Relaxed surfaces of IrNaSe2 (R-3m)

Miller indices refer to the conventional cell with roughly a = 3.8 Å, c = 19.2 Å. A slab's termination, or an adsorbate's site, needn't be the most stable one. Unless it was free, the lattice is the bulk crystal's, which may come from another functional.

A (0001) slab (4 Ir, 4 Na and 8 Se atoms), relaxed in r2SCAN+rVV10:
16
Lattice="3.7971 0 0 0 6.5767 0 0 0 27.7266" pbc="T T F"
Na 0 0 7.802
Se 0 2.218 9.384
Se 1.899 5.458 9.414
Ir 1.899 1.101 10.622
Ir 0 4.381 10.635
Se 0 0.005 11.876
Se 1.899 3.285 11.865
Na 0 2.181 13.875
Na 1.899 5.491 13.852
Se 1.899 1.091 15.851
Se 0 4.388 15.862
Ir 1.899 3.292 17.092
Ir 0 6.572 17.105
Se 0 2.215 18.313
Se 1.899 5.455 18.343
Na 1.899 1.096 19.925

A (0001) slab (2 Ir, 2 Na and 4 Se atoms), relaxed in r2SCAN+rVV10 with the first 3 atoms held:
8
Lattice="3.7971 0 0 -1.8985 3.2884 0 0 0 25.7365" pbc="T T F"
Ir 1.899 1.096 10.637
Se 0 0 11.873
Na 0 2.192 13.863
Na 0 0 7.493
Se 0 2.192 9.398
Se 1.899 1.096 15.761
Ir 0 0 17.043
Se 0 2.192 18.235

A (10-14) slab (6 Ir, 6 Na and 12 Se atoms), relaxed in r2SCAN+rVV10:
24
Lattice="3.7971 0 0 0 7.8019 0 0 0 28.8434" pbc="T T F"
Se 0 4.299 7.403
Na 1.899 2.045 7.532
Ir 1.899 5.862 7.757
Se 0 7.514 7.841
Se 1.899 6.149 10.137
Na 0 3.831 10.255
Ir 0 7.729 10.374
Se 1.899 1.586 10.56
Se 0 0.191 12.885
Ir 1.899 1.83 13.069
Na 1.899 5.726 13.075
Se 0 3.471 13.259
Se 1.899 2.073 15.585
Ir 0 3.714 15.774
Na 0 7.619 15.768
Se 1.899 5.353 15.958
Se 0 3.958 18.283
Ir 1.899 5.617 18.469
Na 1.899 1.713 18.588
Se 0 7.197 18.707
Se 1.899 5.832 21.003
Ir 0 7.484 21.087
Na 0 3.499 21.311
Se 1.899 1.245 21.44

A (10-17) slab (14 Ir, 14 Na and 28 Se atoms), relaxed in r2SCAN+rVV10:
56
Lattice="7.5941 0 0 -1.8985 10.0259 0 0 0 29.6363" pbc="T T F"
Na 0.001 5.832 7.533
Se 1.918 3.984 8.255
Se 5.676 3.985 8.26
Ir 0 2.399 8.64
Ir 3.797 2.386 8.64
Se 1.899 0.775 8.701
Se 5.695 0.789 8.703
Na 1.931 8.8 9.562
Na 5.663 8.801 9.566
Se -0.002 6.606 10.335
Se 3.798 6.602 10.343
Ir 1.902 4.944 10.612
Ir 5.692 4.942 10.615
Se 0.002 3.362 10.831
Se 3.794 3.367 10.832
Na 1.896 1.182 11.572
Na 5.698 1.198 11.579
Se 1.903 9.131 12.471
Se 5.691 9.13 12.472
Ir 0 7.507 12.707
Ir 3.797 7.491 12.708
Se 1.896 5.869 12.958
Se 5.698 5.869 12.96
Na -0.003 3.75 13.79
Na 3.8 3.755 13.793
Se 1.899 1.635 14.572
Se 5.695 1.631 14.556
Ir 0.001 0 14.818
Ir 3.796 0 14.818
Se 0 8.391 15.064
Se 3.797 8.395 15.08
Na 1.901 6.276 15.846
Na 5.693 6.271 15.844
Se 0.003 4.157 16.678
Se 3.795 4.157 16.676
Ir 1.899 2.519 16.929
Ir 5.696 2.535 16.928
Se -0.005 0.895 17.165
Se 3.802 0.896 17.164
Na 0.003 8.844 18.064
Na 3.794 8.827 18.058
Se 1.896 6.664 18.806
Se 5.698 6.659 18.804
Ir -0.003 5.082 19.025
Ir 3.801 5.084 19.022
Se 1.9 3.42 19.301
Se 5.694 3.424 19.293
Na -0.033 1.226 20.074
Na 3.83 1.225 20.071
Se 3.798 9.237 20.934
Se -0.001 9.251 20.935
Ir 1.899 7.626 20.996
Ir 5.696 7.64 20.996
Se -0.019 6.042 21.381
Se 3.817 6.041 21.377
Na 1.898 4.193 22.104
